Relaxed structures from a DFT study of these cases:
- HfCl4 adsorbed on a full inhibitor layer of butylphosphonic acid (bound by BuPO3H2 → PC4H10O3* + ½ H2; 5.4 per nm²) on bare Cu(111)
- the reaction [C4H10O3P]* + HfCl4 → Cl* + [C4H10O3P]HfCl3* at a full inhibitor layer of butylphosphonic acid (bound by BuPO3H2 → PC4H10O3* + ½ H2; 5.4 per nm²) on bare Cu(111)
- the reaction HfCl4 → HfCl3* + Cl* at a full inhibitor layer of butylphosphonic acid (bound by BuPO3H2 → PC4H10O3* + ½ H2; 5.4 per nm²) on bare Cu(111)
- HfCl4 adsorbed on a full inhibitor layer of butylphosphonic acid (bound by BuPO3H2 → PC4H10O3* + ½ H2; 5.4 per nm²), less one molecule per cell, on bare Cu(111)
- the reaction HfCl4 → HfCl3* + Cl* at a full inhibitor layer of butylphosphonic acid (bound by BuPO3H2 → PC4H10O3* + ½ H2; 5.4 per nm²), less one molecule per cell, on bare Cu(111)

They can include metastable forms and reference structures, such as a clean host or a free molecule. Learned potentials proposed many of the starting structures, and made any amorphous part.

A slab (C28Cl4Cu108H70HfO21P7), relaxed in r2SCAN+rVV10 with the first 54 atoms held:
239
Lattice="13.0813 0 0 -6.5407 11.3288 0 0 0 32.5" pbc="T T F"
Cu 2.907 0 6
Cu 7.267 0 6
Cu 11.628 0 6
Cu 0.727 1.259 6
Cu 5.087 1.259 6
Cu 9.448 1.259 6
Cu -1.454 2.518 6
Cu 2.907 2.518 6
Cu 7.267 2.518 6
Cu 0.727 3.776 6
Cu 5.087 3.776 6
Cu 9.448 3.776 6
Cu -1.454 5.035 6
Cu 2.907 5.035 6
Cu 7.267 5.035 6
Cu -3.634 6.294 6
Cu 0.727 6.294 6
Cu 5.087 6.294 6
Cu -1.454 7.553 6
Cu 2.907 7.553 6
Cu 7.267 7.553 6
Cu -3.634 8.811 6
Cu 0.727 8.811 6
Cu 5.087 8.811 6
Cu -5.814 10.07 6
Cu -1.453 10.07 6
Cu 2.907 10.07 6
Cu 1.454 0 8.056
Cu 5.814 0 8.056
Cu 10.174 0 8.056
Cu -0.727 1.259 8.056
Cu 3.634 1.259 8.056
Cu 7.994 1.259 8.056
Cu 1.454 2.518 8.056
Cu 5.814 2.518 8.056
Cu 10.174 2.518 8.056
Cu -0.727 3.776 8.056
Cu 3.634 3.776 8.056
Cu 7.994 3.776 8.056
Cu -2.907 5.035 8.056
Cu 1.454 5.035 8.056
Cu 5.814 5.035 8.056
Cu -0.727 6.294 8.056
Cu 3.634 6.294 8.056
Cu 7.994 6.294 8.056
Cu -2.907 7.553 8.056
Cu 1.454 7.553 8.056
Cu 5.814 7.553 8.056
Cu -5.087 8.811 8.056
Cu -0.727 8.811 8.056
Cu 3.634 8.811 8.056
Cu -2.907 10.07 8.056
Cu 1.454 10.07 8.056
Cu 5.814 10.07 8.056
Cu 2.185 1.228 10.122
Cu 6.549 1.233 10.093
Cu 10.9 1.232 10.073
Cu -0.001 2.504 10.088
Cu 4.365 2.494 10.101
Cu 8.717 2.529 10.114
Cu 2.163 3.764 10.123
Cu 6.509 3.776 10.137
Cu 10.869 3.77 10.107
Cu 0 5.027 10.099
Cu 4.33 5.015 10.136
Cu 8.698 5.001 10.114
Cu -2.205 6.274 10.08
Cu 2.177 6.291 10.11
Cu 6.53 6.274 10.099
Cu 0.015 7.545 10.12
Cu 4.356 7.542 10.083
Cu 8.717 7.545 10.089
Cu -2.202 8.798 10.082
Cu 2.183 8.796 10.097
Cu 6.537 8.809 10.116
Cu 0.001 10.059 10.092
Cu 4.36 10.062 10.127
Cu -2.196 11.314 10.11
Cu 2.175 11.316 10.075
Cu 6.537 11.315 10.128
Cu -4.372 10.058 10.16
Cu 11.591 2.505 12.049
Cu 7.288 0.005 12.138
Cu 5.126 1.21 12.088
Cu 0.75 1.269 12.108
Cu 9.418 1.273 12.074
Cu 2.92 2.514 12.105
Cu 7.275 2.522 12.103
Cu 0.664 3.745 12.134
Cu -1.472 5.024 12.098
Cu 5.081 6.27 12.117
Cu 9.464 6.251 12.072
Cu -1.444 7.497 12.078
Cu 7.26 7.534 12.078
Cu 2.91 7.556 12.117
Cu 5.099 8.801 12.126
Cu -1.44 9.996 12.069
Cu 2.931 10.077 12.105
Cu 11.563 0.035 12.159
Cu 5.044 3.779 12.195
Cu 2.871 5.033 12.159
Cu 7.228 4.985 12.18
Cu 0.705 6.303 12.171
Cu -3.619 8.742 12.158
Cu 0.704 8.768 12.162
Cu 7.246 10.042 12.187
Cu -3.61 11.319 12.198
Cu 9.469 3.715 12.31
O 8.183 5.936 13.75
O 4.392 7.753 13.775
O 1.851 5.708 13.878
O 5.683 1.073 14.006
Cl 1.588 10.028 13.951
O 11.419 0.352 14.165
O 0.669 1.359 14.224
O 4.256 3.178 14.161
O 0.186 3.824 14.193
O -3.46 8.627 14.164
O 6.955 10.218 14.177
O -3.516 11.204 14.169
H 0.372 2.322 14.389
O 9.572 3.944 14.493
H -1.062 10.845 14.594
P 12.816 0.156 14.718
H -2.939 7.244 14.7
O -1.421 9.927 14.73
P 9.112 5.351 14.841
P -3.012 9.939 14.82
P 5.297 2.288 14.855
P 1.184 4.759 14.893
O -2.703 6.292 14.941
H 6.61 8.946 14.9
H 3.041 3.6 15.027
O 6.555 3.19 15.082
H 5.453 5.492 15.289
P 4.811 7.724 15.253
O 6.319 8.105 15.395
H 7.265 2.611 15.567
O 2.281 3.9 15.622
H 10.064 2.904 15.676
H 3.748 5.671 15.65
H -0.318 6.357 15.746
C 4.736 6.069 15.883
O 3.94 8.659 16.098
C 0.425 5.694 16.197
H 3.668 1.382 16.289
H 7.692 6.431 16.316
C 4.727 1.62 16.425
O 7.903 1.586 16.363
C 8.258 5.498 16.412
C 12.895 0.104 16.504
H 5.267 0.67 16.502
O 10.327 2.388 16.496
H 7.524 4.692 16.467
H 1.214 6.332 16.602
H -4.381 9.2 16.585
C -3.499 9.851 16.554
H 1.41 1.569 16.709
H -1.056 4.287 16.847
H 6.853 10.497 16.762
H 11.87 0.014 16.851
H -3.832 10.847 16.856
P 9.181 1.518 17.123
H -0.186 2.147 17.136
Cl 0.993 8.857 17.086
O 9.747 0.064 17.193
C 0.478 1.284 17.209
H -2.043 8.373 17.182
C -0.196 4.809 17.277
C 5.035 5.972 17.386
C -2.42 9.349 17.511
H -1.555 10.014 17.471
H 0.528 4.043 17.565
H 5.536 5.022 17.578
H -3.234 6.372 17.567
C 4.965 2.402 17.714
H 5.951 2.876 17.685
H 9.737 4.638 17.745
C 9.135 5.548 17.66
H 5.738 6.751 17.689
H 4.221 3.198 17.819
Hf 3.165 9.542 17.776
H 3.1 5.249 17.986
H 3.244 6.972 18.087
C 3.804 6.039 18.274
H -1.207 6.441 18.251
C -0.62 5.563 18.535
H 1.479 0.136 18.719
C 0.759 0.96 18.673
H 5.686 0.692 18.775
C 8.996 1.993 18.836
H 7.747 6.686 18.846
Cl 5.326 9.188 18.811
H 3.954 0.926 18.91
C 4.913 1.458 18.912
H 8.539 2.986 18.87
C 8.304 5.745 18.925
C -2.927 9.261 18.946
H 2.126 2.628 18.954
H 7.54 4.959 18.989
H 1.149 6.751 18.964
H -3.698 8.485 19.015
H -0.148 0.572 19.144
H -1.297 4.918 19.104
H -3.43 10.198 19.206
H 8.267 1.288 19.253
H 10.959 2.751 19.316
H 10.814 1.006 19.445
C 0.534 5.983 19.432
C 1.278 2.155 19.459
C 10.291 1.946 19.646
H 0.499 2.911 19.573
H 1.172 5.128 19.67
C 4.16 5.936 19.747
H -1.271 8.08 19.708
H 4.691 5.001 19.939
C -1.806 9.001 19.942
H -1.068 9.805 19.919
H 4.81 6.759 20.045
Cl 2.28 9.803 19.996
C 5.108 2.154 20.249
C 9.149 5.749 20.19
H -3.191 6.549 20.168
H 6.043 2.723 20.263
H 9.691 4.807 20.302
H 3.274 5.961 20.382
H 0.172 6.398 20.375
H 1.602 1.865 20.461
H 4.292 2.849 20.456
H -2.189 8.92 20.962
H 5.147 1.433 21.067
C 10.046 2.042 21.148
H 8.532 5.887 21.08
H 9.43 2.921 21.368
H 9.465 1.169 21.459
H 11.972 1.237 21.722
H -1.157 3 21.661
C 11.349 2.11 21.931
H 11.17 2.142 23.006
